Relaxed crystal structures

VAu2 (Immm), relaxed in r2SCAN:
{"group": "Immm", "cell": {"a": 3.275, "b": 3.567, "c": 8.57}, "sites": [["V", "2a", 0, 0, 0], ["Au", "4i", 0, 0, 0.3368]]}

V3Rh5 (Amm2), relaxed in OFR2:
{"group": "Amm2", "cell": {"a": 4.275, "b": 5.388, "c": 9.25}, "sites": [["V", "2a", 0, 0, 0], ["V", "2a", 0, 0, 0.4956], ["V", "2b", 0.5, 0, 0.6715], ["Rh", "2b", 0.5, 0, 0.1662], ["Rh", "4d", 0, 0.2499, 0.2422], ["Rh", "4e", 0.5, 0.2487, 0.9202]]}
